Relaxed point defects in MgCd4O5 (I-4)

Each is one defect in a periodic cell, named by the atoms that it adds and removes. Nearby atoms may have rearranged, and its site needn't be the most stable one. Unless it was free, the lattice is the bulk crystal's, which may come from another functional.

One O vacancy (Cd32Mg8O39), relaxed in r2SCAN:
79
Lattice="-7.8302 7.8302 0 -7.8302 -7.8302 0 7.8302 0 9.9614" pbc="T T T"
Cd -10.918 -1.614 0.014
Cd -3.181 -1.635 0.024
Mg -7.79 -0.032 0.012
Mg -0.04 0.032 0.012
Cd -12.573 1.614 0.014
Cd -4.649 1.635 0.024
Cd -9.436 3.086 0
Cd -6.224 4.744 0
Cd -9.223 -4.592 0.13
Cd -6.437 -3.238 0.13
O -1.499 -0.71 1.122
O -6.331 0.71 1.122
O -6.447 -7.031 1.159
O -9.213 -0.799 1.159
O -7.83 3.915 1.245
O -4.714 -2.532 1.331
O -3.116 2.532 1.331
O -11.035 2.416 1.369
O -4.625 5.415 1.369
Cd -7.153 -5.308 2.36
Cd -8.507 -2.522 2.36
Mg -3.947 -3.955 2.478
Cd -0.829 -2.309 2.49
Cd -5.529 -0.828 2.476
Cd -10.11 0.734 2.466
Cd -2.301 0.828 2.476
Cd -7.001 2.309 2.49
Mg -3.883 3.955 2.478
Cd -5.551 7.096 2.466
O -5.442 -4.636 3.584
O -2.5 -3.223 3.605
O -5.331 3.223 3.605
O -2.388 4.636 3.584
O -11.745 0 3.732
O -3.915 0 3.715
O -7.159 -1.516 3.808
O 0.685 -1.432 3.826
O -8.515 1.432 3.826
O -0.671 1.516 3.808
Cd -1.614 -4.743 4.939
Cd -6.216 4.743 4.939
Cd -4.752 -6.221 4.97
Cd -6.222 -3.126 4.999
Cd -3.108 -1.609 4.981
Mg -7.833 -0.038 4.956
Mg 0.003 0.038 4.956
Cd -4.722 1.609 4.981
Cd -1.608 3.126 4.999
Cd -3.078 6.221 4.97
O -9.279 -0.69 6.134
O -1.448 -0.688 6.098
O -6.382 0.688 6.098
O 1.449 0.69 6.134
O 0 -3.915 6.181
O -3.225 -5.364 6.318
O 0 3.915 6.271
O -4.605 5.364 6.318
O -4.603 -2.467 6.354
O -3.227 2.467 6.354
Cd -2.306 -6.993 7.482
Mg -3.878 -3.918 7.495
Cd -0.789 -2.307 7.453
Cd -5.524 -0.807 7.47
Cd 2.306 -0.837 7.482
Cd -2.306 0.807 7.47
Cd -7.042 2.307 7.453
Cd 0.828 2.301 7.513
Mg -3.953 3.918 7.495
Cd -0.828 5.529 7.513
O -2.399 -3.244 8.643
O -5.431 3.244 8.643
O 2.483 3.231 8.626
O -2.483 4.6 8.626
O -3.915 0 8.737
O 3.915 0 8.719
O -7.138 -1.415 8.847
O -0.692 1.415 8.847
O -0.721 -6.303 8.867
O 0.721 -1.527 8.867
